Relaxed crystal structures

ThOF (F-43m), relaxed in r2SCAN+rVV10:
{"group": "F-43m", "cell": {"a": 5.673}, "sites": [["Th", "4a", 0, 0, 0], ["O", "4c", 0.25, 0.25, 0.25], ["F", "4d", 0.75, 0.75, 0.75]]}

ThGaAl (P-6m2), relaxed in r2SCAN+rVV10:
{"group": "P-6m2", "cell": {"a": 4.282, "c": 4.251}, "sites": [["Th", "1a", 0, 0, 0], ["Al", "1d", "1/3", "2/3", 0.5], ["Ga", "1f", "2/3", "1/3", 0.5]]}

ThBeSi (P-6m2), relaxed in PBEsol:
{"group": "P-6m2", "cell": {"a": 3.899, "c": 4.235}, "sites": [["Th", "1a", 0, 0, 0], ["Be", "1d", "1/3", "2/3", 0.5], ["Si", "1f", "2/3", "1/3", 0.5]]}

ThAlSi (P-6m2), relaxed in PBEsol:
{"group": "P-6m2", "cell": {"a": 4.227, "c": 4.11}, "sites": [["Th", "1a", 0, 0, 0], ["Al", "1d", "1/3", "2/3", 0.5], ["Si", "1f", "2/3", "1/3", 0.5]]}

ThBeC (P63/mmc), relaxed in r2SCAN+rVV10:
{"group": "P6_3/mmc", "cell": {"a": 3.37, "c": 8.264}, "sites": [["Th", "2a", 0, 0, 0], ["Be", "2c", "1/3", "2/3", 0.25], ["C", "2d", "1/3", "2/3", 0.75]]}

ThZnSi (P-6m2), relaxed in PBEsol:
{"group": "P-6m2", "cell": {"a": 4.113, "c": 4.177}, "sites": [["Th", "1a", 0, 0, 0], ["Zn", "1d", "1/3", "2/3", 0.5], ["Si", "1f", "2/3", "1/3", 0.5]]}

ThBeSi (I41md), relaxed in PBEsol:
{"group": "I4_1md", "cell": {"a": 4.045, "c": 13.651}, "sites": [["Th", "4a", 0, 0, 0], ["Si", "4a", 0, 0, 0.4175], ["Be", "4a", 0, 0, 0.5841]]}

ThAlH (Cmcm), relaxed in r2SCAN+rVV10:
{"group": "Cmcm", "cell": {"a": 4.29, "b": 11.822, "c": 4.258}, "sites": [["Th", "4c", 0, 0.151, 0.25], ["Al", "4c", 0, 0.4386, 0.25], ["H", "4c", 0, 0.7489, 0.25]]}

ThSiH (Cmcm), relaxed in r2SCAN+rVV10:
{"group": "Cmcm", "cell": {"a": 4.145, "b": 11.668, "c": 4.102}, "sites": [["Th", "4c", 0, 0.1424, 0.25], ["Si", "4c", 0, 0.4432, 0.25], ["H", "4c", 0, 0.7498, 0.25]]}

ThGaH (Cmcm), relaxed in r2SCAN+rVV10:
{"group": "Cmcm", "cell": {"a": 4.271, "b": 11.695, "c": 4.152}, "sites": [["Th", "4c", 0, 0.1477, 0.25], ["Ga", "4c", 0, 0.4381, 0.25], ["H", "4c", 0, 0.7467, 0.25]]}
